Relaxed structures from a DFT study of interstitial Cl in amorphous In-Zn oxide (In:Zn = 1:5)

They can include metastable forms and reference structures, such as a clean host or a free molecule. Learned potentials proposed many of the starting structures, and made any amorphous part.

A periodic cell (ClIn12O78Zn60, charge -1), relaxed in r2SCAN:
151
Lattice="12.1805 0 0 0 12.1805 0 0 0 12.1805" pbc="T T T"
Zn 1.131 12.052 0.223
O 4.879 10.541 0.346
O 9.226 1.125 0.733
O 0.921 1.903 0.693
Zn 4.913 2.727 0.695
Zn 6.672 10.798 0.929
In 10.975 1.963 1.037
Zn 7.386 1.129 1.085
In 1.17 4.188 1.142
O 8.704 7.132 1.052
Zn 9.004 9.103 1.085
O 11.145 4.089 1.243
O 1.053 6.302 1.177
Zn 10.663 6.856 1.25
O 4.235 0.969 1.258
Zn 2.969 6.628 1.305
Zn 7.705 4.466 1.447
O 3.286 3.625 1.504
O 4.058 8.21 1.532
O 11.048 8.878 1.463
O 6.624 2.779 1.619
O 1.741 10.874 1.623
O 6.091 5.67 1.718
Zn 0.885 9.088 1.656
Zn 3.559 10.133 1.667
Zn 2.607 1.776 1.965
O 7.267 9.27 2.035
Zn 7.043 7.306 2.198
O 9.51 11.231 2.635
O 6.762 12.034 2.579
Zn 4.636 4.679 2.712
Zn 4.915 0.157 3.039
Zn 10.455 4.31 3.131
O 10.809 6.295 3.126
O 10.939 1.994 3.193
O 8.498 4.129 3.228
O 1.627 8.146 3.235
Zn 10.781 9.894 3.197
O 1.007 4.275 3.287
O 3.345 5.973 3.273
Zn 0.62 6.303 3.256
Zn 7.069 2.545 3.479
Zn 3.714 7.904 3.479
O 3.825 10.728 3.503
O 1.949 1.115 3.633
Zn 1.876 11.284 3.568
In 7.896 10.505 3.702
Zn 9.755 0.591 3.765
O 5.703 3.859 4.133
O 7.447 6.885 4.107
O 0.203 10.371 4.11
Zn 9.431 7.081 4.221
In 0.473 2.581 4.341
O 9.456 9.027 4.406
Zn 7.248 5.027 4.534
O 7.973 1.56 4.834
Zn 2.51 5.142 4.89
O 4.821 0.571 5
O 4.596 8.352 5.079
O 10.982 3.914 5.194
In 1.034 8.597 5.182
O 0.901 6.363 5.303
Zn 6.538 8.117 5.29
O 6.725 10.125 5.326
Zn 4.72 10.453 5.261
O 10.061 11.967 5.492
O 2.68 3.179 5.568
In 2.833 0.969 5.682
Zn 4.657 3.613 5.711
In 9.325 2.826 5.789
O 2.056 11.155 5.825
In 12.061 11.49 5.931
O 0.505 1.375 6.025
Zn 6.378 0.928 6.098
O 9.819 6.755 6.206
O 7.935 4.341 6.315
O 4.007 5.399 6.325
Zn 9.881 8.866 6.334
In 11.576 5.49 6.479
Zn 4.048 7.339 6.638
O 11.808 9.252 6.583
O 2.328 8.318 6.843
O 5.541 2.512 7.064
O 6.901 7.575 7.103
Zn 6.936 10.263 7.334
O 4.731 10.418 7.303
Zn 2.84 10.175 7.36
Zn 2.345 3.266 7.544
In 8.286 6.113 7.544
In 9.343 12.025 7.495
O 7.245 0.087 7.606
O 9.951 1.977 7.587
O 8.947 9.901 7.648
Zn 11.933 2.113 7.679
O 2.874 1.269 7.779
Zn 7.073 3.358 7.844
O 0.56 3.995 7.76
O 11.408 11.659 7.973
Zn 1.182 7.637 8.146
Zn 4.765 5.106 8.174
O 11.809 6.544 8.272
Zn 11.978 9.866 8.454
Zn 4.544 1.83 8.643
O 4.471 7.009 8.563
O 6.661 5.126 8.79
Cl 9.844 4.605 8.889
O 1.649 10.398 8.88
O 3.65 3.706 8.957
Zn 2.017 0.197 9.153
In 6.341 7.734 9.158
O 6.756 9.772 9.313
Zn 4.953 10.6 9.279
O 0.487 1.404 9.363
Zn 0.73 5.1 9.362
O 7.533 2.432 9.496
O 8.557 7.334 9.538
Zn 8.853 9.493 9.62
O 9.293 0.185 9.731
Zn 9.476 2.199 9.653
Zn 10.575 7.162 9.666
O 5.051 0.356 9.798
Zn 7.075 0.474 9.75
O 1.624 6.811 9.831
O 10.956 9.053 9.796
Zn 11.316 0.052 9.86
Zn 3.429 7.327 10.151
O 3.967 9.189 10.348
Zn 6.982 3.989 10.499
Zn 2.214 9.963 10.745
Zn 3.35 4.33 10.789
Zn 0.526 2.512 10.859
O 10.748 2.736 11.044
O 2.506 11.944 11.029
O 1.386 4.202 11.074
O 6.258 7.34 11.272
O 5.234 3.876 11.37
Zn 8.208 6.74 11.411
O 10.983 6.374 11.462
Zn 0.697 7.038 11.54
Zn 4.383 0.033 11.646
Zn 11.266 9.714 11.648
O 9.157 9.915 11.556
Zn 10.255 4.528 11.667
O 3.584 6.11 11.685
O 11.547 11.694 11.681
Zn 9.161 11.839 11.696
O 7.076 12.137 11.727
O 8.263 4.751 11.772
O 1.002 8.943 11.852
Zn 5.039 8.692 11.989
Zn 5.445 5.743 12.09

A periodic cell (ClIn12O78Zn60, charge -1), relaxed in HSE06:
151
Lattice="12.1805 0 0 0 12.1805 0 0 0 12.1805" pbc="T T T"
Zn 1.118 12.043 0.231
O 4.874 10.537 0.346
O 0.902 1.902 0.702
Zn 4.919 2.734 0.717
O 9.26 1.095 0.76
Zn 6.66 10.805 0.927
O 8.711 7.132 1.04
Zn 7.418 1.112 1.103
In 10.969 1.988 1.051
In 1.163 4.187 1.142
Zn 9.01 9.099 1.07
O 11.144 4.093 1.24
O 1.054 6.289 1.176
O 4.228 0.975 1.257
Zn 2.962 6.628 1.303
Zn 10.668 6.863 1.253
Zn 7.687 4.464 1.442
O 3.278 3.634 1.503
O 4.042 8.213 1.538
O 11.045 8.883 1.474
O 6.638 2.762 1.619
O 1.739 10.869 1.632
O 6.083 5.675 1.713
Zn 0.877 9.091 1.657
Zn 3.564 10.138 1.68
Zn 2.604 1.788 1.965
O 7.276 9.268 2.019
Zn 7.069 7.298 2.198
O 6.759 12.02 2.583
Zn 4.636 4.697 2.724
O 9.497 11.229 2.67
Zn 4.916 0.163 3.045
Zn 10.46 4.314 3.137
O 10.814 6.295 3.129
O 10.934 2.001 3.197
O 8.501 4.144 3.219
O 1.612 8.143 3.248
Zn 10.775 9.9 3.214
O 0.986 4.252 3.278
O 3.323 5.966 3.28
Zn 0.626 6.287 3.258
Zn 7.083 2.577 3.486
Zn 3.694 7.893 3.485
O 3.829 10.734 3.514
O 1.948 1.122 3.636
Zn 1.876 11.288 3.575
In 7.883 10.482 3.685
Zn 9.744 0.596 3.777
O 5.71 3.877 4.137
O 7.458 6.888 4.106
O 0.204 10.366 4.127
Zn 9.443 7.082 4.236
In 0.462 2.568 4.332
O 9.452 9.024 4.414
Zn 7.265 5.033 4.539
O 7.992 1.584 4.835
Zn 2.508 5.139 4.913
O 4.817 0.609 4.995
O 4.607 8.334 5.071
O 10.978 3.91 5.206
In 1.011 8.584 5.181
O 0.891 6.352 5.309
Zn 6.545 8.108 5.3
O 6.733 10.118 5.316
Zn 4.728 10.43 5.258
O 10.085 11.993 5.508
O 2.697 3.177 5.571
In 2.836 0.98 5.679
Zn 4.666 3.608 5.713
In 9.332 2.832 5.805
O 2.05 11.184 5.821
In 12.069 11.502 5.932
O 0.508 1.387 6.016
Zn 6.381 0.939 6.094
O 9.824 6.745 6.218
O 7.951 4.343 6.32
O 4.009 5.396 6.332
Zn 9.886 8.87 6.337
In 11.574 5.481 6.48
Zn 4.045 7.338 6.636
O 11.815 9.246 6.584
O 2.318 8.313 6.82
O 5.552 2.518 7.072
O 6.916 7.557 7.107
Zn 2.82 10.174 7.337
Zn 6.95 10.277 7.327
O 4.714 10.416 7.292
Zn 2.353 3.262 7.545
In 8.294 6.106 7.549
In 9.352 12.033 7.493
O 7.26 0.09 7.593
O 9.949 1.985 7.589
O 8.958 9.917 7.647
Zn 11.934 2.117 7.673
O 2.875 1.268 7.773
O 0.568 3.995 7.754
Zn 7.08 3.365 7.851
O 11.413 11.674 7.962
Zn 1.181 7.615 8.125
Zn 4.766 5.109 8.178
O 11.808 6.527 8.262
Zn 11.968 9.884 8.448
Zn 4.542 1.824 8.639
O 4.487 7.015 8.56
O 6.667 5.124 8.788
Cl 9.844 4.607 8.886
O 1.646 10.403 8.868
O 3.651 3.711 8.964
In 6.351 7.73 9.15
Zn 2.002 0.202 9.15
O 6.753 9.757 9.291
Zn 4.954 10.588 9.264
O 0.485 1.418 9.365
Zn 0.73 5.093 9.36
O 7.526 2.432 9.503
O 8.558 7.327 9.531
Zn 8.859 9.483 9.612
O 9.301 0.194 9.722
Zn 9.467 2.204 9.653
Zn 10.58 7.155 9.661
O 5.049 0.346 9.8
Zn 7.072 0.478 9.763
O 1.625 6.806 9.815
O 10.964 9.041 9.782
Zn 11.315 0.069 9.854
Zn 3.429 7.325 10.134
O 3.955 9.188 10.346
Zn 6.972 3.986 10.499
Zn 2.203 9.966 10.731
Zn 3.346 4.328 10.801
Zn 0.507 2.509 10.876
O 2.488 11.944 11.03
O 10.734 2.737 11.052
O 1.382 4.195 11.082
O 6.25 7.342 11.257
O 5.231 3.88 11.383
Zn 8.195 6.735 11.405
O 10.992 6.372 11.458
Zn 0.706 7.033 11.534
O 9.166 9.91 11.546
Zn 4.357 0.022 11.647
Zn 11.269 9.705 11.633
Zn 10.249 4.533 11.664
O 3.579 6.119 11.681
O 11.555 11.675 11.659
Zn 9.178 11.839 11.685
O 7.103 12.136 11.732
O 8.256 4.751 11.769
O 1.004 8.937 11.852
Zn 5.011 8.686 11.986
Zn 5.436 5.75 12.086

A periodic cell (In12O78Zn60), relaxed in r2SCAN:
150
Lattice="12.1805 0 0 0 12.1805 0 0 0 12.1805" pbc="T T T"
O 4.877 10.512 0.254
Zn 1.137 11.974 0.25
O 9.459 1.374 0.351
O 0.86 1.753 0.781
Zn 4.981 2.701 0.772
Zn 9.011 9.115 0.884
Zn 6.629 10.855 0.887
O 8.701 7.164 1.047
Zn 7.69 1.101 1.08
In 1.22 4.16 1.233
O 1.064 6.282 1.242
O 4.261 0.936 1.269
O 11.156 3.903 1.317
Zn 2.959 6.677 1.315
Zn 10.676 6.954 1.26
O 11.056 8.964 1.396
In 11.033 1.77 1.481
Zn 7.695 4.455 1.512
O 6.75 2.687 1.615
O 3.339 3.565 1.62
O 4.114 8.205 1.575
O 1.81 10.812 1.63
O 6.094 5.667 1.721
Zn 0.919 9.045 1.662
Zn 3.66 10.139 1.706
O 7.331 9.32 1.908
Zn 2.654 1.734 2.035
Zn 7.041 7.344 2.176
O 6.812 12.068 2.549
O 9.516 11.453 2.59
Zn 4.649 4.697 2.758
Zn 4.985 0.221 3.09
O 10.835 6.371 3.097
Zn 10.78 10.049 3.07
Zn 10.492 4.423 3.16
O 8.535 4.144 3.311
O 1.003 4.291 3.333
O 3.332 5.971 3.286
Zn 0.643 6.337 3.298
O 1.641 8.177 3.304
O 10.92 1.902 3.518
Zn 7.058 2.549 3.513
Zn 3.711 7.881 3.524
O 3.909 10.778 3.542
In 7.885 10.492 3.624
Zn 1.905 11.261 3.573
O 1.926 1.098 3.672
Zn 9.577 0.578 4.014
O 7.446 6.949 4.086
O 0.184 10.416 4.068
O 5.758 3.901 4.168
Zn 9.441 7.179 4.178
O 9.45 9.137 4.276
In 0.54 2.641 4.474
Zn 7.271 5.104 4.59
O 7.991 1.617 4.909
Zn 2.521 5.136 4.914
O 4.852 0.845 4.966
O 11.038 4.035 5.165
O 4.534 8.289 5.18
In 1.002 8.625 5.248
O 6.728 10.088 5.311
Zn 4.706 10.345 5.29
O 0.927 6.391 5.35
Zn 6.497 8.054 5.383
O 2.635 3.164 5.596
O 9.971 11.785 5.592
In 2.847 0.939 5.71
In 9.361 2.985 5.713
Zn 4.641 3.523 5.683
O 2.06 11.119 5.803
In 12.044 11.526 5.876
O 0.509 1.36 6.087
O 9.963 6.952 6.089
Zn 6.367 0.975 6.169
Zn 9.826 9.068 6.219
O 4.016 5.34 6.314
O 8.053 4.494 6.393
In 11.604 5.55 6.528
O 11.751 9.37 6.551
Zn 3.815 7.258 6.682
O 2.164 8.298 7.026
O 5.595 2.588 7.132
O 7.066 7.522 7.132
Zn 6.933 10.275 7.323
O 4.679 10.491 7.291
Zn 2.793 10.172 7.392
O 9.945 2.155 7.539
Zn 2.344 3.308 7.605
In 8.624 6.221 7.601
In 9.319 12.147 7.553
O 7.219 0.087 7.661
Zn 11.937 2.139 7.719
O 0.549 4.024 7.729
O 9.007 9.962 7.743
O 2.909 1.262 7.794
Zn 7.126 3.502 7.851
O 11.41 11.832 7.954
Zn 4.782 5.027 8.156
O 10.611 5.68 8.42
Zn 11.763 10.05 8.404
Zn 1.032 7.976 8.546
O 4.386 6.911 8.55
Zn 4.574 1.813 8.675
O 6.694 5.202 8.882
O 1.565 10.424 8.886
O 3.681 3.659 8.997
In 6.297 7.531 9.111
Zn 2.017 0.209 9.154
O 6.653 9.624 9.241
Zn 4.929 10.562 9.284
O 0.544 1.479 9.433
O 7.606 2.54 9.496
Zn 0.088 4.755 9.505
Zn 9.553 2.422 9.571
O 8.561 7.344 9.624
O 11.598 8.617 9.592
Zn 8.614 9.433 9.592
O 9.389 0.404 9.713
O 1.333 6.461 9.676
Zn 7.13 0.584 9.814
Zn 10.51 7.056 9.82
Zn 11.382 0.137 9.864
O 5.117 0.34 9.853
Zn 3.208 7.191 10.033
O 3.863 9.071 10.269
O 10.973 3.422 10.407
Zn 6.93 4.009 10.555
Zn 2.193 9.953 10.735
Zn 3.297 4.28 10.804
Zn 0.486 2.452 11.039
O 2.491 11.918 11.025
O 1.431 4.098 11.289
O 6.208 7.293 11.26
O 9.412 9.824 11.315
O 5.199 3.871 11.439
Zn 8.124 6.687 11.459
Zn 0.767 6.842 11.535
Zn 11.443 9.547 11.5
O 10.995 6.337 11.579
O 11.61 11.533 11.589
Zn 9.366 11.812 11.598
Zn 4.321 0.045 11.653
O 3.489 6.136 11.654
O 7.337 12.07 11.725
Zn 10.226 4.48 11.85
O 8.267 4.72 11.824
Zn 4.944 8.645 11.902
O 1.111 8.784 11.865
Zn 5.351 5.747 12.12
